Relaxed crystal structures

PbZrO4 (P-421m), relaxed in r2SCAN+rVV10:
{"group": "P-42_1m", "cell": {"a": 5.161, "c": 5.534}, "sites": [["Pb", "2c", 0, 0.5, 0.4642], ["Zr", "2a", 0, 0, 0], ["O", "4e", 0.22, 0.72, 0.1672], ["O", "4e", 0.231, 0.731, 0.6954]]}

PbSnO4 (P21212), relaxed in r2SCAN+rVV10:
{"group": "P2_12_12", "cell": {"a": 5.344, "b": 4.854, "c": 5.865}, "sites": [["Pb", "2a", 0, 0, 0.9188], ["Sn", "2b", 0, 0.5, 0.4233], ["O", "4c", 0.1674, 0.2738, 0.1575], ["O", "4c", 0.3183, 0.7387, 0.361]]}
